Relaxed point defects in Ti9SnO20 (C2/m)

Each is one defect in a periodic cell, named by the atoms that it adds and removes. Nearby atoms may have rearranged, and its site needn't be the most stable one. Unless it was free, the lattice is the bulk crystal's, which may come from another functional.

Cr in place of one Ti atom (CrO60Sn3Ti26, charge -1, atomic moments summing to 2.7 μB), loosely relaxed in r2SCAN:
90
Lattice="0.5487 -6.5214 -7.1676 -6.2471 3.2607 -7.1813 7.3444 3.2607 -7.1539" pbc="T T T"
O 2.367 -0.009 -19.709
Sn 1.38 -0.005 -17.92
O 2.749 -1.318 -17.167
O 2.749 1.311 -17.166
O 0.762 3.263 -16.817
Ti 4.073 -0.003 -16.455
O 0.388 -0.001 -16.139
O -1.492 -1.988 -15.776
O 5.291 -1.288 -15.767
Ti -1.531 -0.006 -15.748
Ti -0.185 3.274 -15.062
O 3.022 -0.001 -14.754
O 1.1 -1.991 -14.341
Ti 1.089 0.006 -14.326
O 1.101 1.989 -14.344
O 1.102 4.531 -14.347
O 5.974 -3.264 -13.921
O -0.823 0.001 -13.936
Ti 2.377 -3.258 -13.616
Ti 2.382 3.273 -13.627
O -1.167 -3.263 -13.334
O 5.622 -0.001 -13.321
O -1.167 3.266 -13.342
Ti -3.07 -3.245 -12.963
Ti 3.764 0.003 -12.963
O 3.694 -1.993 -12.909
O -3.098 -1.278 -12.92
O -3.097 1.279 -12.924
O 3.692 1.987 -12.913
O 1.809 -0.004 -12.551
Ti 4.942 -3.264 -12.168
Ti -1.873 0 -12.2
O 1.441 -3.262 -11.866
O 1.44 3.259 -11.876
O 6.258 -1.953 -11.506
O -0.548 -1.31 -11.522
Ti 6.31 -0.004 -11.489
O -0.545 1.312 -11.522
Ti -0.483 3.255 -11.469
O -0.544 5.208 -11.518
Ti -0.504 -3.259 -11.44
O -2.409 -3.265 -11.094
O 4.392 -0.001 -11.089
O -2.409 3.26 -11.094
Sn 0.826 -0.004 -10.767
O 4.063 -3.26 -10.423
O -2.736 0.006 -10.441
O 4.061 3.255 -10.426
O 2.203 -5.211 -9.996
Ti 2.112 -3.262 -10.027
O 2.203 -1.309 -10.001
Ti -4.665 -0.007 -10.045
O 2.2 1.307 -10.005
O -4.597 1.95 -10.01
Ti 2.129 3.268 -10.032
O 0.211 -3.26 -9.639
O 0.211 3.256 -9.647
Ti 3.504 0.004 -9.321
Ti -3.288 3.254 -9.333
O -0.156 0.006 -8.974
O -2.054 -1.977 -8.618
O 4.757 -1.275 -8.599
Ti -2.078 -0.042 -8.576
O 4.758 1.274 -8.601
O -2.038 1.987 -8.609
Ti 4.71 3.291 -8.558
O 2.827 -3.26 -8.18
O -3.975 0.002 -8.193
O 2.816 3.252 -8.181
Cr -0.739 -3.26 -7.902
Ti -0.747 3.242 -7.865
O 2.484 0.008 -7.584
O -4.314 3.258 -7.592
Ti 0.539 -6.475 -7.173
O 0.57 -4.54 -7.165
O 0.57 -1.974 -7.168
Ti 0.549 -0.034 -7.175
O 0.551 1.993 -7.17
O -1.37 0 -6.772
Ti 1.795 -3.253 -6.478
Ti 3.189 -0.003 -5.782
O -3.65 1.27 -5.755
O 3.146 1.989 -5.738
O 1.271 0.004 -5.375
Ti -2.404 0 -5.022
O 0.898 -3.257 -4.705
O -1.09 -1.307 -4.354
O -1.095 1.306 -4.354
Sn 0.282 0.003 -3.589
O -0.707 0.002 -1.803

Cr in place of one Ti atom (CrO60Sn3Ti26, charge +1, atomic moments summing to 0.9 μB), loosely relaxed in r2SCAN:
90
Lattice="0.5487 -6.5214 -7.1676 -6.2471 3.2607 -7.1813 7.3444 3.2607 -7.1539" pbc="T T T"
O 2.362 -0.003 -19.728
Sn 1.401 -0.003 -17.922
O 2.828 -1.258 -17.125
O 2.827 1.252 -17.121
O 0.783 3.231 -16.817
Cr 3.904 0 -16.245
O 0.399 0.004 -16.13
Ti -1.555 0.001 -15.884
O -1.49 -1.985 -15.794
O 5.231 -1.234 -15.81
Ti -0.191 3.273 -15.035
O 3.089 -0.004 -14.818
O 1.1 4.532 -14.359
O 1.108 -1.977 -14.347
Ti 0.897 0.004 -14.271
O 1.103 1.977 -14.335
O 5.959 -3.239 -13.954
O -0.868 0 -13.928
Ti 2.389 -3.234 -13.619
Ti 2.391 3.248 -13.604
O -1.169 -3.257 -13.348
O 5.61 -0.007 -13.33
O -1.166 3.266 -13.344
Ti -3.064 -3.266 -12.874
O 3.692 -1.978 -12.92
O -3.104 -1.271 -12.936
O -3.114 1.277 -12.925
O 3.682 1.969 -12.916
Ti 3.771 -0.008 -12.729
O 1.826 -0.005 -12.576
Ti 5.021 -3.27 -12.293
Ti -1.892 -0.002 -12.156
O 1.443 -3.26 -11.89
O 1.455 3.29 -11.87
O 6.269 -1.955 -11.508
O -0.55 -1.305 -11.533
Ti 6.424 -0.016 -11.477
O -0.538 1.319 -11.529
Ti -0.465 3.261 -11.452
O -0.534 5.222 -11.524
Ti -0.547 -3.262 -11.434
O -2.405 -3.262 -11.135
O -2.403 3.264 -11.104
O 4.414 -0.006 -11.048
Sn 0.827 -0.002 -10.769
O 4.056 -3.254 -10.447
O -2.733 0.003 -10.434
O 4.063 3.253 -10.439
Ti 2.099 -3.257 -10.114
O 2.205 -5.206 -10.021
O 2.205 -1.308 -10.018
Ti -4.648 0.027 -10.02
O 2.2 1.313 -10.012
O -4.596 1.942 -10.021
Ti 2.134 3.237 -10.019
O 0.199 -3.26 -9.651
O 0.228 3.288 -9.652
Ti -3.3 3.282 -9.304
Ti 3.461 -0.019 -9.207
O -0.168 -0.022 -8.98
O -2.115 -2.027 -8.652
O 4.754 -1.276 -8.596
Ti -2.078 -0.011 -8.572
O 4.759 1.277 -8.601
O -2.038 1.984 -8.62
Ti 4.713 3.261 -8.606
O 2.827 -3.26 -8.202
O -3.974 -0.005 -8.196
O 2.826 3.258 -8.19
Ti -0.762 -3.271 -7.872
Ti -0.757 3.247 -7.841
O 2.466 -0.003 -7.586
O -4.331 3.267 -7.631
O 0.536 -4.529 -7.193
O 0.535 -1.996 -7.185
Ti 0.535 -0.001 -7.173
O 0.55 1.99 -7.187
Ti -6.175 3.264 -7.236
O -1.378 -0.027 -6.782
Ti 1.886 -3.249 -6.536
O -3.642 1.261 -5.772
Ti 3.201 0.018 -5.717
O 3.15 1.991 -5.749
O 1.267 -0.003 -5.391
Ti -2.395 -0.006 -5.03
O 0.923 -3.292 -4.701
O -1.084 -1.325 -4.363
O -1.099 1.3 -4.371
Sn 0.284 0 -3.605
O -0.715 0.024 -1.822

Cr in place of one Ti atom (CrO60Sn3Ti26, atomic moments summing to 1.8 μB), loosely relaxed in r2SCAN:
90
Lattice="0.5487 -6.5214 -7.1676 -6.2471 3.2607 -7.1813 7.3444 3.2607 -7.1539" pbc="T T T"
O 2.35 0.001 -19.708
Sn 1.375 0.002 -17.913
O 2.767 1.299 -17.152
O 2.77 -1.287 -17.148
O 0.753 3.252 -16.809
Cr 4.045 0.003 -16.56
O 0.38 0.006 -16.133
O -1.503 -1.984 -15.763
O 5.273 -1.267 -15.767
Ti -1.528 -0.009 -15.711
Ti -0.215 3.27 -15.039
O 3.038 0.005 -14.785
Ti 7.847 -3.248 -14.311
O 1.093 -1.988 -14.332
Ti 1.125 0.014 -14.348
O 1.097 1.996 -14.332
O 1.09 4.539 -14.339
O 5.96 -3.254 -13.917
O -0.825 0.005 -13.929
Ti 2.384 -3.253 -13.632
Ti 2.379 3.274 -13.628
O -1.187 -3.254 -13.311
O 5.622 0.007 -13.326
O -1.179 3.27 -13.331
Ti -3.091 -3.238 -12.994
Ti 3.741 -0.001 -12.982
O 3.687 -1.983 -12.906
O -3.11 -1.276 -12.905
O -3.112 1.28 -12.917
O 3.682 1.993 -12.908
O 1.815 -0.001 -12.554
Ti 4.939 -3.264 -12.169
Ti -1.869 0.004 -12.201
O 1.426 -3.257 -11.857
O 1.432 3.28 -11.862
Ti -0.471 -3.257 -11.466
O 6.247 -1.947 -11.5
O -0.561 -1.31 -11.514
Ti 6.298 0.001 -11.451
O -0.551 1.318 -11.516
Ti -0.494 3.261 -11.459
O -0.553 5.218 -11.51
O 4.377 0.002 -11.084
O -2.419 3.265 -11.085
O -2.44 -3.254 -11.01
Sn 0.82 0.001 -10.766
O 4.052 -3.256 -10.413
O -2.744 0.01 -10.432
O 4.055 3.261 -10.417
O 2.189 -5.206 -9.986
Ti 2.153 -3.259 -10.025
O 2.189 -1.305 -9.994
Ti -4.673 -0.001 -10.046
O 2.189 1.319 -10.002
O -4.609 1.952 -10.003
Ti 2.124 3.266 -10.038
O 0.2 -3.254 -9.631
O 0.206 3.277 -9.636
Ti 3.504 0.002 -9.339
Ti -3.295 3.249 -9.344
O -0.168 0.002 -8.971
O -2.074 -1.988 -8.613
O 4.746 -1.268 -8.59
Ti -2.092 -0.039 -8.582
O 4.75 1.275 -8.595
O -2.047 1.996 -8.597
Ti 4.691 3.289 -8.585
O 2.816 -3.259 -8.168
O -3.983 0.01 -8.187
O 2.808 3.258 -8.175
Ti -0.79 -3.272 -7.928
Ti -0.754 3.255 -7.867
O 2.467 0.009 -7.576
O -4.326 3.268 -7.579
O 0.535 -4.524 -7.168
O 0.541 -1.986 -7.17
Ti 0.547 -0.005 -7.179
O 0.539 1.995 -7.162
O -1.38 -0.004 -6.768
Ti 1.795 -3.243 -6.466
Ti 3.168 0.003 -5.781
O -3.657 1.285 -5.739
O 3.135 1.993 -5.73
O 1.253 0.004 -5.372
Ti -2.406 0.003 -5.047
O 0.886 -3.262 -4.698
O -1.102 -1.306 -4.345
O -1.112 1.32 -4.343
Sn 0.268 0.009 -3.581
O -0.723 0.013 -1.797

Fe in place of one Ti atom (FeO60Sn3Ti26, charge -2, atomic moments summing to 3.9 μB), loosely relaxed in r2SCAN:
90
Lattice="0.5487 -6.5214 -7.1676 -6.2471 3.2607 -7.1813 7.3444 3.2607 -7.1539" pbc="T T T"
O 2.373 -0.038 -19.694
Sn 1.384 -0.004 -17.908
O 2.738 -1.321 -17.155
O 2.741 1.316 -17.163
O 0.755 3.262 -16.799
Ti 4.103 -0.001 -16.439
O 0.383 0.004 -16.13
O -1.497 -1.976 -15.768
O 5.229 -1.349 -15.786
Ti -1.538 -0.004 -15.731
Ti -0.19 3.267 -15.065
O 3.018 -0.001 -14.741
O 1.102 -1.983 -14.342
Ti 1.09 0.002 -14.322
O 1.098 1.981 -14.333
O 1.096 4.515 -14.332
O 5.974 -3.273 -13.912
O -0.827 -0.001 -13.927
Ti 2.388 -3.26 -13.627
Ti 2.381 3.276 -13.633
O -1.167 -3.265 -13.332
O 5.609 -0.001 -13.29
O -1.169 3.268 -13.326
Ti -3.071 -3.242 -12.952
O 3.698 -1.987 -12.908
O -3.096 -1.286 -12.908
Ti 3.747 0.002 -12.948
O -3.094 1.288 -12.917
O 3.691 1.98 -12.912
O 1.803 -0.01 -12.536
Ti 4.936 -3.274 -12.156
Ti -1.904 0 -12.194
O 1.447 -3.259 -11.877
O 1.438 3.258 -11.869
O 6.262 -1.953 -11.501
O -0.556 -1.309 -11.509
Ti 6.3 -0.005 -11.501
O -0.548 1.311 -11.516
Ti -0.493 3.244 -11.462
O -0.545 5.214 -11.507
Ti -0.492 -3.254 -11.439
O -2.406 -3.268 -11.086
O 4.382 -0.003 -11.067
O -2.407 3.266 -11.085
Sn 0.818 -0.003 -10.754
O 4.066 -3.255 -10.42
O -2.749 0.027 -10.442
O 4.049 3.231 -10.429
O 2.198 -5.206 -9.981
Ti 2.108 -3.256 -10.033
O 2.193 -1.312 -9.986
Ti -4.684 -0.016 -10.049
O 2.191 1.302 -9.998
O -4.599 1.955 -10.008
Ti 2.125 3.279 -10.039
O 0.225 -3.262 -9.666
O 0.206 3.256 -9.639
Ti 3.5 0.019 -9.312
Ti -3.291 3.25 -9.32
O -0.164 0.017 -8.965
O -2.113 -1.914 -8.635
O 4.748 -1.28 -8.584
Ti -2.086 -0.041 -8.572
O 4.757 1.261 -8.592
O -2.038 2.002 -8.609
Ti 4.71 3.296 -8.545
O 2.82 -3.259 -8.176
O -3.993 0.026 -8.189
O 2.805 3.229 -8.177
Fe -0.735 -3.264 -7.902
Ti -0.748 3.242 -7.861
O 2.49 0.03 -7.572
O -4.3 3.233 -7.583
Ti 0.538 -6.484 -7.163
Ti 0.534 -0.031 -7.16
O 0.547 2.006 -7.163
O 0.622 -4.606 -7.126
O 0.617 -1.913 -7.128
O -1.376 0.011 -6.76
Ti 1.76 -3.254 -6.502
Ti 3.18 -0.014 -5.785
O -3.65 1.264 -5.741
O 3.151 1.994 -5.731
O 1.273 0.036 -5.359
Ti -2.416 -0.002 -5.013
O 0.888 -3.255 -4.698
O -1.087 -1.307 -4.35
O -1.103 1.306 -4.34
Sn 0.28 0.006 -3.58
O -0.71 -0.013 -1.797

Fe in place of one Ti atom (FeO60Sn3Ti26, charge +2, atomic moments summing to 3.7 μB), loosely relaxed in r2SCAN:
90
Lattice="0.5487 -6.5214 -7.1676 -6.2471 3.2607 -7.1813 7.3444 3.2607 -7.1539" pbc="T T T"
O 2.35 0.006 -19.702
Sn 1.392 0.001 -17.909
O 2.825 -1.264 -17.127
O 2.822 1.262 -17.112
O 0.769 3.231 -16.802
Fe 4.057 0.005 -16.489
O 0.393 -0.001 -16.14
O -1.499 -1.984 -15.753
O 5.215 -1.233 -15.808
Ti -1.534 -0.001 -15.723
Ti -0.196 3.24 -15.012
O 3.058 -0.009 -14.808
Ti 1.13 -0.004 -14.364
Ti 7.819 -3.258 -14.305
O 1.093 -1.991 -14.325
O 1.103 1.993 -14.33
O 1.085 4.536 -14.337
O 5.952 -3.236 -13.922
O -0.819 0.01 -13.93
Ti 2.414 -3.258 -13.627
Ti 2.393 3.278 -13.622
O -1.196 -3.261 -13.294
O 5.622 -0.009 -13.334
O -1.176 3.258 -13.328
Ti -3.107 -3.26 -13.003
O 3.682 -1.99 -12.896
O -3.104 -1.279 -12.914
Ti 3.762 -0.001 -12.931
O -3.113 1.272 -12.916
O 3.678 1.982 -12.911
O 1.825 -0.003 -12.575
Ti -1.834 -0.01 -12.227
Ti 4.945 -3.27 -12.149
O 1.429 -3.272 -11.853
O 1.442 3.29 -11.855
Ti -0.461 -3.273 -11.467
O 6.256 -1.953 -11.494
O -0.555 -1.315 -11.524
O -0.546 1.318 -11.508
O -0.537 5.217 -11.514
Ti 6.321 -0.015 -11.422
Ti -0.494 3.259 -11.443
O 4.385 -0.005 -11.082
O -2.416 3.269 -11.081
O -2.442 -3.252 -10.987
Sn 0.83 -0.002 -10.775
O 4.053 -3.266 -10.413
O -2.736 0.006 -10.435
O 4.055 3.247 -10.418
Ti 2.142 3.243 -10.053
O 2.187 -5.214 -9.981
Ti 2.136 -3.255 -10.026
O 2.194 -1.31 -10
Ti -4.651 0.036 -10.035
O 2.194 1.314 -10
O -4.605 1.945 -9.998
O 0.192 -3.258 -9.624
O 0.216 3.293 -9.625
Ti 3.499 -0.016 -9.309
Ti -3.302 3.296 -9.319
O -0.174 -0.03 -8.978
O -2.133 -2.026 -8.642
O 4.749 -1.276 -8.593
Ti -2.08 0.042 -8.613
O 4.749 1.274 -8.594
O -2.044 1.987 -8.6
Ti 4.691 3.214 -8.601
O 2.819 -3.261 -8.168
O -3.977 0.01 -8.185
O 2.806 3.256 -8.175
Ti -0.733 -3.271 -7.882
Ti -0.729 3.261 -7.86
O 2.467 -0.005 -7.581
O -4.326 3.262 -7.583
O 0.53 -4.528 -7.176
O 0.529 -1.997 -7.171
Ti 0.563 -0.001 -7.179
O 0.533 1.983 -7.167
O -1.387 -0.028 -6.774
Ti 1.832 -3.253 -6.439
Ti 3.173 -0.003 -5.758
O -3.65 1.281 -5.736
O 3.142 1.984 -5.735
O 1.253 -0.004 -5.375
Ti -2.372 -0.02 -5.082
O 0.901 -3.289 -4.69
O -1.097 -1.319 -4.345
O -1.115 1.31 -4.349
Sn 0.27 0 -3.582
O -0.734 0.029 -1.8

Fe in place of one Ti atom (FeO60Sn3Ti26, charge +4, atomic moments summing to 3.7 μB), loosely relaxed in r2SCAN:
90
Lattice="0.5487 -6.5214 -7.1676 -6.2471 3.2607 -7.1813 7.3444 3.2607 -7.1539" pbc="T T T"
O 2.346 0.025 -19.722
Sn 1.382 0 -17.925
O 2.766 -1.311 -17.157
O 2.767 1.308 -17.151
O 0.767 3.256 -16.81
Ti 4.038 0.023 -16.439
O 0.39 -0.001 -16.14
O -1.495 -1.981 -15.76
Ti -1.549 0.004 -15.783
O 5.388 -1.237 -15.708
Ti -0.197 3.236 -15.032
O 3.038 -0.004 -14.761
Ti 1.081 -0.008 -14.358
O 1.097 -1.987 -14.325
O 1.101 1.985 -14.339
O 1.102 4.529 -14.344
O 5.967 -3.271 -13.905
O -0.824 0.003 -13.924
Ti 2.371 -3.254 -13.579
Ti 2.393 3.257 -13.616
O 5.676 -0.008 -13.399
O -1.179 -3.257 -13.323
O -1.173 3.253 -13.34
Ti -3.093 -3.261 -12.967
O 3.695 -1.981 -12.897
O -3.125 -1.273 -12.935
Ti 3.695 0 -12.915
O -3.121 1.271 -12.923
O 3.701 1.98 -12.911
O 1.821 0.005 -12.55
Ti 4.949 -3.266 -12.182
Ti -1.826 -0.015 -12.238
O 1.445 3.261 -11.868
O 1.42 -3.26 -11.834
O 6.244 -1.948 -11.505
O -0.55 -1.31 -11.518
O -0.555 1.316 -11.518
Ti -0.471 3.255 -11.459
O -0.55 5.205 -11.513
Ti -0.542 -3.268 -11.443
Ti 6.334 -0.01 -11.401
O -2.422 -3.251 -11.07
O 4.402 0.001 -11.111
O -2.418 3.262 -11.088
Sn 0.829 0.004 -10.757
O 4.054 -3.269 -10.415
O -2.719 -0.023 -10.424
O 4.074 3.282 -10.407
O 2.19 -5.208 -9.994
Ti 2.093 -3.25 -10.008
O 2.201 -1.315 -10.004
Ti -4.622 0.011 -10.048
O 2.21 1.318 -9.998
O -4.592 1.941 -10.008
Ti 2.129 3.275 -10.008
O 0.17 -3.254 -9.57
O 0.208 3.265 -9.634
Ti 3.478 0.006 -9.293
Ti -3.305 3.288 -9.333
O -0.156 0.01 -8.971
O 4.754 -1.28 -8.604
Ti -2.054 0.036 -8.568
O 4.753 1.276 -8.589
O -2.051 1.987 -8.597
Ti 4.718 3.229 -8.553
O -1.962 -2.024 -8.545
O 2.806 -3.258 -8.166
O -3.96 -0.02 -8.188
O 2.827 3.282 -8.161
Fe -0.756 -3.271 -7.854
Ti -0.748 3.262 -7.855
O 2.465 -0.024 -7.595
O -4.337 3.281 -7.6
O 0.459 -4.492 -7.216
O 0.463 -2.031 -7.209
Ti 0.53 0.019 -7.173
O 0.548 1.989 -7.161
Ti 7.317 3.226 -7.172
O -1.372 0.012 -6.752
Ti 1.83 -3.247 -6.436
Ti 3.172 0.004 -5.762
O -3.658 1.283 -5.751
O 3.132 1.975 -5.738
O 1.253 -0.034 -5.387
Ti -2.4 0 -5.017
O 0.899 -3.27 -4.714
O -1.105 -1.323 -4.36
O -1.096 1.317 -4.343
Sn 0.275 -0.008 -3.595
O -0.713 -0.009 -1.806

Fe in place of one Ti atom (FeO60Sn3Ti26, charge -4, atomic moments summing to 2.1 μB), loosely relaxed in r2SCAN:
90
Lattice="0.5487 -6.5214 -7.1676 -6.2471 3.2607 -7.1813 7.3444 3.2607 -7.1539" pbc="T T T"
O 2.403 -0.006 -19.609
Sn 1.367 -0.003 -17.897
O 2.741 -1.31 -17.132
O 2.735 1.314 -17.126
O 0.753 3.259 -16.814
Ti 4.045 0 -16.441
O 0.375 0.009 -16.13
O -1.476 -1.983 -15.788
O 5.297 -1.273 -15.76
Ti -1.575 -0.018 -15.792
Ti -0.171 3.266 -15.038
O 3.031 -0.003 -14.734
O 1.103 -1.984 -14.342
Ti 1.044 -0.005 -14.311
O 1.107 1.976 -14.341
O 1.1 4.506 -14.345
O 5.841 -3.25 -13.913
O -0.827 -0.002 -13.92
Ti 2.39 -3.247 -13.635
Ti 2.349 3.288 -13.607
O -1.158 -3.254 -13.322
O 5.621 -0.022 -13.313
O -1.164 3.257 -13.334
Ti 3.739 0.015 -12.955
Ti -3.152 -3.248 -12.932
O 3.664 -1.98 -12.878
O -3.101 -1.265 -12.912
O -3.095 1.28 -12.922
O 3.692 1.981 -12.906
O 1.805 0.001 -12.535
Ti 4.979 -3.251 -12.252
Ti -1.867 0.015 -12.195
O 1.434 -3.261 -11.861
O 1.438 3.268 -11.868
Ti -0.539 -3.259 -11.512
O 6.25 -1.953 -11.494
O -0.548 -1.301 -11.507
Ti 6.305 0.002 -11.465
O -0.543 1.313 -11.507
O -0.552 5.215 -11.507
Ti -0.465 3.265 -11.433
O -2.404 -3.253 -11.064
O 4.391 0.003 -11.063
O -2.401 3.259 -11.097
Sn 0.824 0 -10.753
O 4.049 -3.259 -10.408
O -2.743 -0.004 -10.441
O 4.052 3.253 -10.441
Ti 2.114 -3.266 -10.072
O 2.2 -5.215 -9.998
O 2.192 -1.314 -9.998
Ti -4.657 -0.002 -10.04
O 2.196 1.301 -9.998
O -4.601 1.953 -10.011
Ti 2.189 3.258 -9.993
O 0.21 -3.269 -9.637
O 0.215 3.26 -9.644
Ti 3.516 -0.016 -9.31
Ti -3.331 3.25 -9.252
O -0.156 -0.002 -8.971
O -2.043 -1.981 -8.599
O 4.743 -1.28 -8.583
Ti -2.09 -0.015 -8.551
O 4.749 1.265 -8.593
O -2.016 1.98 -8.627
Ti 4.801 3.247 -8.572
O 2.813 -3.258 -8.171
O -3.973 0.022 -8.192
O 2.806 3.253 -8.182
Ti -0.7 -3.288 -7.898
Ti -0.742 3.246 -7.87
O 2.476 0.002 -7.585
O -4.192 3.249 -7.591
O 0.548 -4.506 -7.16
O 0.542 -1.976 -7.164
Ti 0.606 0.005 -7.195
O 0.545 1.984 -7.162
O -1.383 0.003 -6.771
Ti 1.82 -3.266 -6.466
Ti 3.224 0.018 -5.712
O -3.648 1.273 -5.744
O 3.124 1.982 -5.717
O 1.274 -0.009 -5.375
Ti -2.396 0 -5.065
O 0.895 -3.26 -4.69
O -1.087 -1.314 -4.379
O -1.092 1.31 -4.374
Sn 0.281 0.003 -3.608
O -0.755 0.005 -1.896
Fe 0.001 0 -0.001

Fe in place of one Ti atom (FeO60Sn3Ti26, charge -3, atomic moments summing to 3 μB), loosely relaxed in r2SCAN:
90
Lattice="0.5487 -6.5214 -7.1676 -6.2471 3.2607 -7.1813 7.3444 3.2607 -7.1539" pbc="T T T"
O 2.374 -0.034 -19.692
Sn 1.383 -0.005 -17.909
O 2.739 -1.321 -17.158
O 2.74 1.315 -17.163
O 0.756 3.262 -16.795
Ti 4.102 -0.007 -16.426
O 0.383 0.005 -16.134
O -1.5 -1.977 -15.768
O 5.237 -1.351 -15.787
Ti -1.54 -0.012 -15.735
Ti -0.187 3.261 -15.066
O 3.021 -0.007 -14.742
O 1.101 -1.981 -14.342
Ti 1.088 0.006 -14.324
O 1.101 1.979 -14.329
O 1.093 4.514 -14.33
O 5.972 -3.268 -13.914
O -0.831 0.002 -13.927
Ti 2.385 -3.251 -13.627
Ti 2.378 3.282 -13.631
O -1.162 -3.27 -13.33
O 5.61 -0.012 -13.283
O -1.168 3.263 -13.321
Ti -3.065 -3.236 -12.944
O 3.7 -1.984 -12.906
O -3.093 -1.285 -12.909
Ti 3.74 0.01 -12.94
O -3.096 1.291 -12.914
O 3.696 1.978 -12.913
O 1.803 -0.011 -12.532
Ti 4.936 -3.269 -12.163
Ti -1.904 0.005 -12.204
O 1.447 -3.259 -11.879
O 1.438 3.256 -11.868
O 6.264 -1.952 -11.499
O -0.556 -1.309 -11.507
Ti 6.3 -0.002 -11.505
O -0.547 1.311 -11.512
Ti -0.498 3.247 -11.462
O -0.544 5.215 -11.509
Ti -0.494 -3.251 -11.443
O -2.403 -3.267 -11.082
O 4.385 0 -11.064
O -2.405 3.268 -11.082
Sn 0.817 -0.001 -10.755
O 4.066 -3.257 -10.424
O -2.751 0.024 -10.444
O 4.05 3.229 -10.43
O 2.195 -5.207 -9.981
Ti 2.111 -3.261 -10.036
O 2.191 -1.312 -9.989
Ti -4.689 -0.021 -10.044
O 2.192 1.3 -9.997
O -4.6 1.956 -10.011
Ti 2.124 3.276 -10.041
O 0.229 -3.259 -9.67
O 0.208 3.258 -9.639
Ti 3.499 0.01 -9.303
Ti -3.294 3.242 -9.307
O -0.163 0.017 -8.967
O -2.109 -1.918 -8.631
O 4.747 -1.284 -8.586
Ti -2.089 -0.041 -8.582
O 4.755 1.258 -8.588
O -2.037 2 -8.611
Ti 4.71 3.286 -8.55
O 2.815 -3.25 -8.184
O -3.994 0.03 -8.193
O 2.805 3.235 -8.182
Fe -0.734 -3.265 -7.902
Ti -0.743 3.242 -7.862
O 2.491 0.023 -7.572
O -4.301 3.23 -7.584
Ti 0.54 -6.487 -7.161
Ti 0.528 -0.023 -7.158
O 0.553 2.007 -7.166
O 0.621 -4.603 -7.128
O 0.61 -1.913 -7.129
O -1.376 0.018 -6.76
Ti 1.759 -3.249 -6.502
Ti 3.181 -0.005 -5.782
O -3.649 1.267 -5.739
O 3.152 1.995 -5.733
O 1.271 0.036 -5.358
Ti -2.416 0.004 -5.022
O 0.888 -3.257 -4.697
O -1.086 -1.306 -4.353
O -1.101 1.306 -4.336
Sn 0.28 0.003 -3.581
O -0.712 -0.015 -1.799

Fe in place of one Ti atom (FeO60Sn3Ti26, charge -1, atomic moments summing to 4.9 μB), loosely relaxed in r2SCAN:
90
Lattice="0.5487 -6.5214 -7.1676 -6.2471 3.2607 -7.1813 7.3444 3.2607 -7.1539" pbc="T T T"
O 2.358 -0.008 -19.712
Sn 1.368 -0.001 -17.921
O 2.716 -1.327 -17.176
O 2.717 1.325 -17.181
O 0.75 3.269 -16.808
Fe 3.995 0.003 -16.449
O 0.384 0.003 -16.13
O -1.496 -1.987 -15.773
O 5.336 -1.297 -15.738
Ti -1.533 -0.003 -15.741
Ti -0.211 3.255 -15.045
O 3.004 0.002 -14.719
O 1.096 -1.99 -14.34
Ti 1.123 0.003 -14.339
O 1.093 1.989 -14.337
O 1.101 4.528 -14.338
O 5.971 -3.272 -13.913
O -0.836 -0.005 -13.926
Ti 2.375 -3.258 -13.612
Ti 2.37 3.272 -13.608
O -1.17 -3.262 -13.334
O 5.621 0.001 -13.312
O -1.174 3.261 -13.333
Ti -3.06 -3.252 -12.893
O 3.694 -1.987 -12.903
O -3.109 -1.278 -12.916
Ti 3.737 -0.005 -12.926
O -3.105 1.274 -12.913
O 3.694 1.985 -12.902
O 1.803 -0.005 -12.531
Ti 4.965 -3.276 -12.223
Ti -1.851 -0.012 -12.23
O 1.446 -3.256 -11.871
O 1.436 3.252 -11.876
O 6.242 -1.95 -11.503
O -0.553 -1.311 -11.506
O -0.555 1.308 -11.515
O -0.555 5.209 -11.513
Ti -0.504 -3.266 -11.425
Ti 6.313 -0.005 -11.439
Ti -0.5 3.245 -11.434
O -2.403 -3.263 -11.113
O 4.382 0.001 -11.072
O -2.411 3.259 -11.093
Sn 0.821 0 -10.749
O 4.062 -3.26 -10.416
O -2.736 -0.005 -10.426
O 4.059 3.265 -10.418
Ti 2.162 -3.257 -10.06
Ti -4.659 -0.03 -10.057
O 2.2 -5.209 -9.997
O 2.198 -1.312 -9.99
O 2.198 1.309 -9.994
O -4.595 1.948 -10.012
Ti 2.137 3.296 -10.036
O 0.214 -3.261 -9.638
O 0.202 3.25 -9.64
Ti 3.486 0.026 -9.306
Ti -3.311 3.242 -9.31
O -0.153 0.015 -8.962
O -2.006 -1.964 -8.582
O 4.752 -1.274 -8.589
Ti -2.096 -0.04 -8.585
O 4.754 1.274 -8.588
O -2.044 1.988 -8.603
Ti 4.71 3.292 -8.555
O 2.824 -3.261 -8.175
O -3.975 -0.006 -8.192
O 2.823 3.263 -8.178
Ti -0.789 -3.269 -7.906
Ti -0.765 3.255 -7.86
O 2.477 0.002 -7.575
O -4.328 3.259 -7.603
O 0.554 -4.534 -7.166
O 0.555 -1.986 -7.169
Ti 0.534 0 -7.169
O 0.554 1.994 -7.165
Ti -6.209 3.265 -7.206
O -1.365 0.01 -6.752
Ti 1.807 -3.251 -6.479
Ti 3.181 -0.011 -5.772
O -3.656 1.271 -5.752
O 3.138 1.985 -5.737
O 1.261 0 -5.373
Ti -2.402 -0.008 -5.036
O 0.884 -3.252 -4.708
O -1.1 -1.307 -4.348
O -1.096 1.312 -4.339
Sn 0.281 -0.002 -3.587
O -0.702 -0.011 -1.8
